Relaxed structures: P42/mnm MgF2(100) on R-3m RbErS2(10-14)

8 cells of MgF2(100) on 3 of RbErS2(10-14), with [010] along [20-2-1]; the film is strained by −0.9% and −3.0% in the plane and +2.4% along its normal. The learned potential PET-MAD placed the film on the substrate, for up to three pairs of terminations. DFT then relaxed up to 6 Å on each side of the interface, with the rest of the substrate held and the rest of the film rigid, and the same atoms of each slab alone.

The interface (21 Er, 128 F, 64 Mg, 21 Rb and 42 S atoms), relaxed in r2SCAN+rVV10:
276
Lattice="0 8.9001 0 -11.9978 0 0 0 0 51.84" pbc="T T F"
Rb -11.992 6.866 6.548
Rb -7.993 6.866 6.548
Rb -3.993 6.866 6.548
S -9.996 0.622 6.596
S -5.997 0.622 6.596
S -1.998 0.622 6.596
Er -7.999 2.354 7.04
Er -3.999 2.354 7.04
Er 0 2.354 7.04
S -9.997 4.267 7.027
S -5.998 4.267 7.027
S -1.999 4.267 7.027
S -7.998 2.446 9.685
S -3.999 2.446 9.685
S 0.001 2.446 9.685
Er -9.999 4.362 9.791
Er -6 4.362 9.791
Er -2 4.362 9.791
Rb -9.996 8.732 9.78
Rb -5.997 8.732 9.78
Rb -1.997 8.732 9.78
S -7.999 6.201 10.001
S -3.999 6.201 10.001
S 0 6.201 10.001
S -9.998 4.314 12.578
S -5.999 4.314 12.578
S -2 4.314 12.578
Rb -7.999 1.712 12.806
Rb -3.999 1.712 12.806
Rb 0 1.712 12.806
Er -7.999 6.162 12.806
Er -3.999 6.162 12.806
Er 0 6.162 12.806
S -9.998 8.009 13.035
S -5.999 8.009 13.035
S -2 8.009 13.035
S -7.999 6.111 15.538
S -3.999 6.111 15.538
S 0 6.111 15.538
Rb -9.998 3.509 15.767
Rb -5.999 3.509 15.767
Rb -2 3.509 15.767
Er -9.998 7.959 15.767
Er -5.999 7.959 15.767
Er -2 7.959 15.767
S -7.999 0.907 15.996
S -3.999 0.907 15.996
S 0 0.907 15.996
S -9.998 7.908 18.499
S -5.999 7.908 18.499
S -2 7.908 18.499
Er -7.999 0.856 18.728
Er -3.999 0.856 18.728
Er 0 0.856 18.728
Rb -7.999 5.306 18.728
Rb -3.999 5.306 18.728
Rb 0 5.306 18.728
S -9.998 2.704 18.957
S -5.999 2.704 18.957
S -2 2.704 18.957
S -11.996 0.825 21.436
S -4.007 0.826 21.434
S -8.002 0.82 21.473
Er -2.003 2.642 21.681
Er -9.984 2.669 21.711
Er -6.02 2.668 21.712
Rb -2.003 7.136 21.736
Rb -9.98 7.115 21.795
Rb -6.025 7.116 21.795
S -3.992 4.524 21.906
S -0.016 4.524 21.909
S -8.002 4.514 22.11
S -10.059 2.575 24.417
S -5.95 2.573 24.421
S -2.008 2.572 24.444
Rb -11.965 0.02 24.521
Rb -4.041 0.018 24.513
Er -3.989 4.48 24.581
Er -0.026 4.479 24.585
Rb -8.011 0.029 24.712
Er -8.008 4.372 24.913
S -2.009 6.248 25.071
S -10.061 6.21 25.174
S -5.951 6.21 25.174
F -3.684 3.837 26.738
F -0.358 3.836 26.741
F -9.303 3.761 26.949
F -6.761 3.761 26.938
F -3.58 8.409 26.98
F -0.477 8.412 26.981
F -9.461 8.537 27.046
F -6.601 8.532 27.046
Mg -2.025 3.011 27.527
Mg -2.028 7.375 27.529
Mg -10.959 7.408 27.606
Mg -5.098 7.403 27.597
Mg -10.94 2.988 27.727
Mg -5.113 2.989 27.711
Mg -8.031 7.516 27.817
Mg -8.029 2.894 28.055
F -3.534 1.976 28.409
F -0.523 1.976 28.414
F -3.565 6.338 28.413
F -0.492 6.339 28.416
F -9.488 6.4 28.542
F -6.573 6.397 28.537
F -9.57 1.91 28.621
F -6.484 1.912 28.614
F -2.028 4.204 29.101
F -10.994 4.206 29.226
F -5.065 4.206 29.215
F -2.029 8.59 29.194
F -11.019 8.584 29.271
F -5.038 8.583 29.266
F -8.029 4.201 29.398
F -8.029 8.628 29.387
Mg -3.515 0.686 29.991
Mg -0.546 0.686 29.994
Mg -3.521 5.178 30.009
Mg -0.539 5.18 30.013
Mg -9.564 0.673 30.137
Mg -6.492 0.673 30.132
Mg -9.542 5.218 30.115
Mg -6.514 5.218 30.112
F -11.062 1.671 30.934
F -8.027 1.691 30.94
F -4.996 1.671 30.932
F -2.031 1.676 30.886
F -11.054 6.131 30.942
F -5.003 6.13 30.94
F -2.031 6.114 30.906
F -8.028 6.155 30.964
F -3.525 3.898 31.532
F -0.536 3.898 31.534
F -9.539 3.912 31.586
F -6.518 3.912 31.585
F -9.534 8.353 31.622
F -6.524 8.353 31.62
F -3.525 8.351 31.561
F -0.535 8.351 31.562
Mg -11.028 2.954 32.44
Mg -8.029 2.954 32.44
Mg -5.029 2.954 32.44
Mg -2.03 2.954 32.44
Mg -11.028 7.404 32.44
Mg -8.029 7.404 32.44
Mg -5.029 7.404 32.44
Mg -2.03 7.404 32.44
F -9.529 2.049 33.343
F -6.529 2.049 33.343
F -3.53 2.049 33.343
F -0.53 2.049 33.343
F -9.529 6.499 33.343
F -6.529 6.499 33.343
F -3.53 6.499 33.343
F -0.53 6.499 33.343
F -11.028 4.274 33.885
F -8.029 4.274 33.885
F -5.029 4.274 33.885
F -2.03 4.274 33.885
F -11.028 8.724 33.885
F -8.029 8.724 33.885
F -5.029 8.724 33.885
F -2.03 8.724 33.885
Mg -9.528 0.729 34.788
Mg -6.529 0.729 34.788
Mg -3.53 0.729 34.788
Mg -0.53 0.729 34.788
Mg -9.528 5.179 34.788
Mg -6.529 5.179 34.788
Mg -3.53 5.179 34.788
Mg -0.53 5.179 34.788
F -11.028 1.633 35.692
F -8.029 1.633 35.692
F -5.029 1.633 35.692
F -2.03 1.633 35.692
F -11.028 6.083 35.692
F -8.029 6.083 35.692
F -5.029 6.083 35.692
F -2.03 6.083 35.692
F -9.529 3.861 36.234
F -6.529 3.861 36.234
F -3.53 3.861 36.234
F -0.53 3.861 36.234
F -9.529 8.311 36.234
F -6.529 8.311 36.234
F -3.53 8.311 36.234
F -0.53 8.311 36.234
Mg -11.028 2.954 37.136
Mg -8.029 2.954 37.136
Mg -5.029 2.954 37.136
Mg -2.03 2.954 37.136
Mg -11.028 7.404 37.136
Mg -8.029 7.404 37.136
Mg -5.029 7.404 37.136
Mg -2.03 7.404 37.136
F -9.529 2.049 38.039
F -6.529 2.049 38.039
F -3.53 2.049 38.039
F -0.53 2.049 38.039
F -9.529 6.499 38.039
F -6.529 6.499 38.039
F -3.53 6.499 38.039
F -0.53 6.499 38.039
F -11.028 4.274 38.581
F -8.029 4.274 38.581
F -5.029 4.274 38.581
F -2.03 4.274 38.581
F -11.028 8.724 38.581
F -8.029 8.724 38.581
F -5.029 8.724 38.581
F -2.03 8.724 38.581
Mg -9.528 0.729 39.483
Mg -6.529 0.729 39.483
Mg -3.53 0.729 39.483
Mg -0.53 0.729 39.483
Mg -9.528 5.179 39.483
Mg -6.529 5.179 39.483
Mg -3.53 5.179 39.483
Mg -0.53 5.179 39.483
F -11.028 1.666 40.365
F -8.029 1.666 40.365
F -5.029 1.666 40.365
F -2.03 1.666 40.365
F -11.028 6.116 40.365
F -8.029 6.116 40.365
F -5.029 6.116 40.365
F -2.03 6.116 40.365
F -9.528 3.896 40.976
F -6.529 3.896 40.976
F -3.529 3.896 40.976
F -0.53 3.896 40.976
F -9.528 8.346 40.976
F -6.529 8.346 40.976
F -3.529 8.346 40.976
F -0.53 8.346 40.976
Mg -11.029 2.949 41.846
Mg -8.029 2.949 41.846
Mg -5.03 2.949 41.846
Mg -2.03 2.949 41.846
Mg -11.029 7.399 41.846
Mg -8.029 7.399 41.846
Mg -5.03 7.399 41.846
Mg -2.03 7.399 41.846
F -9.529 1.973 42.697
F -6.529 1.973 42.697
F -3.53 1.973 42.697
F -0.53 1.973 42.697
F -9.529 6.423 42.697
F -6.529 6.423 42.697
F -3.53 6.423 42.697
F -0.53 6.423 42.697
F -11.028 4.148 43.406
F -8.029 4.148 43.406
F -5.03 4.148 43.406
F -2.03 4.148 43.406
F -11.028 8.598 43.406
F -8.029 8.598 43.406
F -5.03 8.598 43.406
F -2.03 8.598 43.406
Mg -9.529 0.779 44.23
Mg -6.53 0.779 44.23
Mg -3.53 0.779 44.23
Mg -0.531 0.779 44.23
Mg -9.529 5.229 44.23
Mg -6.53 5.229 44.23
Mg -3.53 5.229 44.23
Mg -0.531 5.229 44.23
F -11.029 1.421 45.2
F -8.03 1.421 45.2
F -5.03 1.421 45.2
F -2.031 1.421 45.2
F -11.029 5.871 45.2
F -8.03 5.871 45.2
F -5.03 5.871 45.2
F -2.031 5.871 45.2

The strained slab of P42/mnm MgF2(100) alone (128 F and 64 Mg atoms), relaxed in r2SCAN+rVV10:
192
Lattice="0 8.9001 0 -11.9978 0 0 0 0 32" pbc="T T F"
F -9.534 3.688 6.781
F -6.534 3.688 6.781
F -3.535 3.688 6.781
F -0.535 3.688 6.781
F -9.534 8.14 6.782
F -6.534 8.14 6.782
F -3.535 8.139 6.782
F -0.535 8.139 6.782
Mg -11.033 3.029 7.729
Mg -8.034 3.029 7.729
Mg -5.034 3.029 7.729
Mg -2.035 3.029 7.729
Mg -11.033 7.479 7.729
Mg -8.034 7.48 7.729
Mg -5.034 7.479 7.729
Mg -2.035 7.479 7.729
F -9.534 1.946 8.552
F -6.534 1.946 8.552
F -3.535 1.946 8.552
F -0.535 1.946 8.552
F -9.533 6.396 8.551
F -6.534 6.396 8.551
F -3.535 6.396 8.552
F -0.535 6.396 8.552
F -11.033 4.222 9.263
F -8.034 4.222 9.263
F -5.034 4.222 9.263
F -2.035 4.222 9.263
F -11.033 8.672 9.263
F -8.034 8.672 9.263
F -5.034 8.672 9.263
F -2.035 8.672 9.263
Mg -9.534 0.747 10.105
Mg -6.534 0.747 10.105
Mg -3.535 0.747 10.105
Mg -0.535 0.747 10.105
Mg -9.534 5.197 10.105
Mg -6.534 5.197 10.105
Mg -3.535 5.197 10.105
Mg -0.535 5.197 10.105
F -11.033 1.694 10.982
F -8.034 1.694 10.982
F -5.034 1.694 10.982
F -2.035 1.694 10.982
F -11.033 6.144 10.982
F -8.034 6.144 10.982
F -5.034 6.144 10.982
F -2.035 6.144 10.982
F -9.534 3.916 11.595
F -6.534 3.916 11.595
F -3.535 3.917 11.595
F -0.535 3.917 11.595
F -9.534 8.367 11.596
F -6.534 8.367 11.596
F -3.535 8.367 11.595
F -0.535 8.367 11.596
Mg -11.033 2.979 12.476
Mg -8.034 2.979 12.476
Mg -5.034 2.979 12.476
Mg -2.035 2.979 12.476
Mg -11.033 7.429 12.476
Mg -8.034 7.429 12.476
Mg -5.034 7.429 12.476
Mg -2.035 7.429 12.476
F -9.534 2.074 13.38
F -6.534 2.074 13.38
F -3.535 2.074 13.38
F -0.535 2.074 13.38
F -9.534 6.524 13.38
F -6.534 6.524 13.38
F -3.535 6.524 13.38
F -0.535 6.524 13.38
F -11.033 4.299 13.922
F -8.034 4.299 13.922
F -5.034 4.299 13.922
F -2.035 4.299 13.922
F -11.033 8.749 13.922
F -8.034 8.749 13.922
F -5.034 8.749 13.922
F -2.035 8.749 13.922
Mg -9.534 0.754 14.824
Mg -6.534 0.754 14.824
Mg -3.535 0.754 14.824
Mg -0.535 0.754 14.824
Mg -9.534 5.204 14.824
Mg -6.534 5.204 14.824
Mg -3.535 5.204 14.824
Mg -0.535 5.204 14.824
F -11.033 1.658 15.729
F -8.034 1.658 15.729
F -5.034 1.658 15.729
F -2.035 1.658 15.729
F -11.033 6.108 15.729
F -8.034 6.108 15.729
F -5.034 6.108 15.729
F -2.035 6.108 15.729
F -9.534 3.886 16.271
F -6.534 3.886 16.271
F -3.535 3.886 16.271
F -0.535 3.886 16.271
F -9.534 8.336 16.271
F -6.534 8.336 16.271
F -3.535 8.336 16.271
F -0.535 8.336 16.271
Mg -11.033 2.979 17.172
Mg -8.034 2.979 17.172
Mg -5.034 2.979 17.172
Mg -2.035 2.979 17.172
Mg -11.033 7.429 17.172
Mg -8.034 7.429 17.172
Mg -5.034 7.429 17.172
Mg -2.035 7.429 17.172
F -9.534 2.074 18.076
F -6.534 2.074 18.076
F -3.535 2.074 18.076
F -0.535 2.074 18.076
F -9.534 6.524 18.076
F -6.534 6.524 18.076
F -3.535 6.524 18.076
F -0.535 6.524 18.076
F -11.033 4.299 18.617
F -8.034 4.299 18.617
F -5.034 4.299 18.617
F -2.035 4.299 18.617
F -11.033 8.749 18.617
F -8.034 8.749 18.617
F -5.034 8.749 18.617
F -2.035 8.749 18.617
Mg -9.534 0.754 19.52
Mg -6.534 0.754 19.52
Mg -3.535 0.754 19.52
Mg -0.535 0.754 19.52
Mg -9.534 5.204 19.52
Mg -6.534 5.204 19.52
Mg -3.535 5.204 19.52
Mg -0.535 5.204 19.52
F -11.033 1.691 20.402
F -8.034 1.691 20.402
F -5.034 1.691 20.402
F -2.035 1.691 20.402
F -11.033 6.141 20.402
F -8.034 6.141 20.402
F -5.034 6.141 20.402
F -2.035 6.141 20.402
F -9.533 3.921 21.013
F -6.534 3.921 21.013
F -3.534 3.921 21.013
F -0.535 3.921 21.013
F -9.533 8.371 21.013
F -6.534 8.371 21.013
F -3.534 8.371 21.013
F -0.535 8.371 21.013
Mg -11.034 2.974 21.883
Mg -8.034 2.974 21.883
Mg -5.035 2.974 21.883
Mg -2.035 2.974 21.883
Mg -11.034 7.424 21.883
Mg -8.034 7.424 21.883
Mg -5.035 7.424 21.883
Mg -2.035 7.424 21.883
F -9.534 1.998 22.733
F -6.534 1.998 22.733
F -3.535 1.998 22.733
F -0.536 1.998 22.733
F -9.534 6.449 22.733
F -6.534 6.449 22.733
F -3.535 6.449 22.733
F -0.536 6.449 22.733
F -11.034 4.173 23.443
F -8.034 4.173 23.443
F -5.035 4.173 23.443
F -2.035 4.173 23.443
F -11.034 8.623 23.443
F -8.034 8.623 23.443
F -5.035 8.623 23.443
F -2.035 8.623 23.443
Mg -9.534 0.805 24.266
Mg -6.535 0.805 24.266
Mg -3.535 0.805 24.266
Mg -0.536 0.805 24.266
Mg -9.534 5.255 24.266
Mg -6.535 5.255 24.266
Mg -3.535 5.255 24.266
Mg -0.536 5.255 24.266
F -11.034 1.446 25.236
F -8.034 1.446 25.236
F -5.035 1.446 25.236
F -2.036 1.446 25.236
F -11.034 5.896 25.236
F -8.034 5.896 25.236
F -5.035 5.896 25.236
F -2.036 5.896 25.236
